Relaxed surfaces of PbBa2Sc2S6 (C2/c)

Miller indices refer to the conventional cell with roughly a = 11.3 Å, b = 12.0 Å, c = 8.2 Å, beta = 94.9°. A slab's termination, or an adsorbate's site, needn't be the most stable one. Unless it was free, the lattice is the bulk crystal's, which may come from another functional.

A (11-1) slab (8 Ba, 4 Pb, 24 S and 8 Sc atoms), relaxed in r2SCAN with the first 18 atoms held:
44
Lattice="8.1916 0 0 -0.997 11.2645 0 0 0 26.3912" pbc="T T F"
S 6.57 0.376 10.909
S 5.289 5.273 10.937
S 3.602 2.196 11.414
S -0.079 3.408 11.482
Ba 5.444 8.449 11.66
S 0.139 7.106 12.191
S 2.471 9.771 12.157
Pb 0.863 0.798 12.373
Ba 2.63 4.951 12.504
Ba 5.088 0.747 13.887
Pb 6.855 4.901 14.018
S 4.25 7.192 14.234
S 6.582 9.857 14.2
Ba 1.277 8.513 14.731
S 7.797 2.29 14.909
S 4.116 3.503 14.977
S 2.429 0.425 15.455
S 1.149 5.322 15.482
Ba 4.71 6.273 8.114
S 4.628 1.637 8.244
S 7.081 4.118 8.23
Pb 6.08 10.504 8.45
Ba 1.711 2.778 8.887
S 3.611 9.07 8.941
S 7.209 7.96 8.986
S 1.957 5.974 9.458
S 0.551 10.963 9.633
Sc 4.012 0.048 10.095
Sc 5.845 2.867 10.109
Sc -0.457 5.624 10.152
Sc 1.321 8.46 10.233
Sc 8.175 0.074 16.239
Sc 5.4 8.503 16.158
Sc 1.873 2.831 16.282
Sc 3.706 5.65 16.296
S 6.17 6 16.758
S 4.764 10.989 16.933
S 3.11 7.892 17.45
S -0.488 9.002 17.406
Ba 6.007 2.92 17.504
Pb 0.642 6.459 17.941
S 3.09 4.061 18.147
S 0.637 1.58 18.161
Ba 2.011 10.69 18.277

A (010) slab (8 Ba, 4 Pb, 24 S and 8 Sc atoms), relaxed in r2SCAN:
44
Lattice="8.2788 0 0 0.937 11.1691 0 0 0 26.2186" pbc="T T F"
Ba 5.496 2.2 8.121
Ba 7.859 8.969 8.121
S 7.878 4.392 8.168
S 5.477 6.777 8.168
S 8.11 0.594 8.778
S 5.245 10.575 8.778
Pb 2.538 5.585 9.17
S 2.771 2.543 9.404
S 2.306 8.626 9.404
Sc 0.316 2.823 9.945
Sc 4.761 8.346 9.945
Sc 2.07 0 9.955
Sc 6.678 5.585 10.072
S 6.185 3.123 10.938
S 7.17 8.046 10.938
S 0.776 5.013 11.313
S 4.3 6.156 11.313
Pb 6.209 0 11.901
S 0.864 1.21 12.025
S 4.213 9.959 12.025
Ba 3.425 3.371 12.404
Ba 1.652 7.798 12.404
Ba 7.564 3.371 13.814
Ba 5.791 7.798 13.814
S 5.003 1.21 14.194
S 8.352 9.959 14.194
Pb 2.07 0 14.318
S 4.916 5.013 14.905
S 8.44 6.156 14.905
S 2.046 3.123 15.28
S 3.031 8.046 15.28
Sc 2.538 5.585 16.147
Sc 6.209 0 16.264
Sc 4.455 2.823 16.274
Sc 8.9 8.346 16.274
S 6.91 2.543 16.814
S 6.445 8.626 16.814
Pb 6.678 5.585 17.048
S 3.97 0.594 17.441
S 1.106 10.575 17.441
Ba 1.356 2.2 18.097
S 3.739 4.392 18.05
S 1.338 6.777 18.05
Ba 3.72 8.969 18.097

A (110) slab (8 Ba, 4 Pb, 24 S and 8 Sc atoms), relaxed in r2SCAN with the first 20 atoms held:
44
Lattice="8.1916 0 0 -0.4735 8.2653 0 0 0 31.452" pbc="T T F"
S 5.526 0.035 12.132
S 0.376 2.207 12.595
Sc 7.456 8.016 12.899
S 6.819 5.559 13.203
S 1.669 7.731 13.666
Ba 5.681 2.749 13.934
S 2.708 4.019 14.549
Sc 1.569 1.694 14.909
Ba 4.328 6.818 14.979
S 7.511 0.356 15.392
Pb 0.103 5.756 16.06
S 3.829 1.241 16.224
S 5.809 4.405 16.764
Sc 3.336 3.633 16.979
S 0.862 2.862 17.193
S 2.842 6.025 17.733
Pb 6.568 1.511 17.898
S 7.352 6.91 18.565
Ba 2.343 0.449 18.978
Sc 5.102 5.573 19.049
S 4.494 1.851 8.144
Pb 0.549 5.973 8.166
S 6.229 4.958 8.573
Sc 3.835 4.102 8.818
S 1.395 3.589 8.967
S 3.346 6.5 9.586
Pb 6.578 2.377 9.662
S -0.292 7.34 10.411
Ba 2.807 0.938 10.627
Sc 5.57 6.146 10.775
S 4.505 3.729 11.244
Ba 1.498 5.007 11.831
S 3.909 3.302 19.478
Ba 1.032 4.521 20.057
S 4.515 7.764 20.386
S 8.006 1.731 20.622
Sc 6.923 7.463 21.093
S 6.295 5.059 21.435
S 1.257 7.398 21.938
Ba 5.135 2.241 21.996
Sc 0.831 1.275 22.784
Ba 3.905 6.228 23.01
S 2.328 3.189 23.085
S 6.887 0.15 23.519

A (22-1) slab (12 Ba, 6 Pb, 36 S and 12 Sc atoms), relaxed in r2SCAN with the first 28 atoms held:
66
Lattice="8.1916 0 0 -1.4705 17.9883 0 0 0 28.9022" pbc="T T F"
S 4.816 12.583 12.369
Sc 5.389 10.034 12.466
Ba 5.088 1.931 12.908
S 1.149 6.776 12.889
S -0.334 14.729 12.942
S 4.116 4.892 13.019
S 7.797 3.726 13.358
Sc 3.622 7.366 13.431
S -0.553 11.006 13.504
S 3.129 9.84 13.843
S 7.579 0.003 13.92
S 6.096 7.956 13.973
Ba 2.157 12.801 13.954
Sc 1.856 4.698 14.396
S 2.429 2.149 14.493
S 3.776 15.49 14.84
Ba 0.804 16.901 14.868
Pb 0.39 8.841 15.213
Sc 0.025 2.055 15.306
Pb 6.381 13.257 15.398
Ba 5.968 5.197 15.743
S 2.995 6.608 15.772
S 5.813 1.96 16.118
Sc 4.915 17.4 16.215
S 0.675 14.142 16.639
S 0.663 4.106 16.691
Ba 4.615 9.297 16.657
S 3.642 12.258 16.768
Pb 5.859 16.614 8.341
S 3.082 15.492 9.219
S 0.175 17.345 9.183
Ba 4.21 12.605 9.395
S 6.741 14.364 9.633
Sc 2.577 17.965 9.735
S 6.476 0.447 10.074
S 3.332 2.391 10.11
S 6.532 10.499 10.255
Ba 2.704 5.315 10.478
Sc 0.837 15.23 10.578
S 1.452 12.67 10.714
S 4.027 8.05 10.978
Ba 1.205 9.599 11.334
Pb 1.238 1.06 11.447
Sc -0.959 12.627 11.576
S 1.956 17.258 12.004
Pb 6.756 6.005 12.122
Ba 4.99 15.825 12.112
S 7.213 11.082 16.973
S 0.522 0.294 17.111
S 7.138 7.455 17.336
Sc 3.285 14.706 17.287
S 5.708 15.152 17.605
S 2.643 17.218 17.6
Ba 3.173 2.209 17.666
S 1.763 9.493 17.929
Sc 1.264 12.026 18.14
Ba 1.787 6.391 18.604
Pb 0.391 15.86 18.722
S 4.593 4.976 18.768
Sc -0.454 9.43 19.227
Sc 5.991 6.876 19.478
Ba 5.302 12.388 19.456
S 2.437 13.96 19.508
S 5.171 9.174 19.67
S -0.021 11.619 20.233
S -0.174 7.357 20.699
